Relaxed structures from a DFT study of the aqueous cleavage of the Si-O bond of Si(CH3)2(OH)-OSiH3 (a cluster model of a low-k organosilicate) by water; 3 further explicit waters

They can include metastable forms and fragments. Learned potentials proposed many of the starting structures.

The reactants' complex (2 C, 18 H, 6 O and 2 Si atoms, singlet), relaxed in B3LYP-D4 in a continuum of water:
28
pbc="F F F"
C -2.528 0.888 0.919
Si -1.377 0.213 -0.364
C -2.191 -0.391 -1.913
O -0.265 1.36 -0.814
O -0.542 -1.05 0.342
Si -0.011 -2.571 -0.022
O 0.866 2.651 1.262
O 3.326 -0.513 0.47
O 2.088 0.315 -1.833
O 1.336 0.151 2.246
H -3.248 0.116 1.237
H -1.968 1.222 1.808
H -3.094 1.747 0.524
H -2.765 0.42 -2.391
H -2.885 -1.219 -1.694
H -1.442 -0.751 -2.638
H 1.228 0.691 -1.53
H -1.162 -3.502 -0.111
H 0.898 -3.001 1.063
H 0.714 -2.573 -1.316
H 0.122 1.916 -0.083
H 0.227 3.122 1.819
H 2.922 -0.216 -0.384
H 4.143 0.001 0.555
H 1.848 -0.452 -2.375
H 1.059 1.804 1.744
H 2.109 -0.084 1.675
H 0.59 -0.295 1.803

The products' complex (2 C, 18 H, 6 O and 2 Si atoms, singlet), relaxed in B3LYP-D4 in a continuum of water:
28
pbc="F F F"
C 1.5 2.384 -1.021
Si 1.056 0.732 -0.309
C 2.385 -0.071 0.701
O 0.682 -0.356 -1.519
O -1.115 -1.38 1.717
Si -0.688 -1.905 3.229
O -2.426 1.855 -0.948
O -1.34 0.526 -3.092
O -0.311 0.991 0.616
O -0.349 -2.678 -0.465
H 0.666 2.789 -1.618
H 1.73 3.104 -0.22
H 2.382 2.302 -1.675
H 3.287 -0.246 0.093
H 2.664 0.568 1.555
H 2.044 -1.041 1.097
H 0.03 -1.9 -0.945
H -1.005 -0.797 4.159
H 0.761 -2.221 3.296
H -1.457 -3.117 3.609
H -1.731 1.572 -0.307
H -3.249 1.462 -0.619
H -1.818 1.045 -2.397
H -1.071 1.179 -3.756
H -0.009 -0.057 -2.169
H -0.655 0.195 1.091
H -0.886 -1.946 0.922
H -1.078 -2.992 -1.022

An intermediate (2 C, 18 H, 6 O and 2 Si atoms, singlet), relaxed in B3LYP-D4 in a continuum of water:
28
pbc="F F F"
C 0.544 -2.118 -0.249
Si -0.023 -0.344 -0.546
C 0.847 0.712 -1.843
O -1.262 0.362 0.45
O -1.395 -0.809 -1.637
Si -1.642 -1.723 -2.947
O -1.084 1.679 2.528
O 0.488 -0.213 3.334
O 0.956 2.863 1.447
O 1.109 0.298 0.804
H -0.03 -2.537 0.596
H 1.609 -2.174 0.026
H 0.377 -2.777 -1.115
H 1.938 0.73 -1.693
H 0.493 1.754 -1.746
H 0.64 0.387 -2.873
H -2.137 0.232 0.054
H -2.726 -1.139 -3.786
H -0.427 -1.842 -3.805
H -2.058 -3.111 -2.593
H -0.546 1.008 3.072
H -1.239 1.117 1.625
H 1.232 0.027 3.907
H 0.828 -0.121 2.392
H -0.379 2.341 2.219
H 0.753 3.408 0.671
H 2.026 0.058 0.611
H 1.106 1.933 1.095

An intermediate (2 C, 18 H, 6 O and 2 Si atoms, singlet), relaxed in B3LYP-D4 in a continuum of water:
28
pbc="F F F"
C 0.598 -2.115 -0.261
Si 0.059 -0.342 -0.575
C 0.918 0.707 -1.873
O -1.256 0.397 0.428
O -1.333 -0.764 -1.603
Si -1.689 -1.708 -2.87
O -1.166 1.703 2.571
O 0.481 -0.347 3.342
O 0.998 2.944 1.41
O 1.081 0.32 0.794
H -0.022 -2.54 0.547
H 1.648 -2.178 0.067
H 0.471 -2.762 -1.144
H 1.999 0.798 -1.682
H 0.496 1.727 -1.842
H 0.77 0.32 -2.893
H -2.153 0.294 0.073
H -2.818 -1.116 -3.638
H -0.534 -1.863 -3.8
H -2.1 -3.076 -2.445
H -0.654 1.048 3.106
H -1.227 0.943 1.325
H 1.248 -0.152 3.9
H 0.783 -0.17 2.408
H -0.484 2.362 2.297
H 0.789 3.462 0.618
H 2.013 0.104 0.649
H 1.086 2.003 1.092
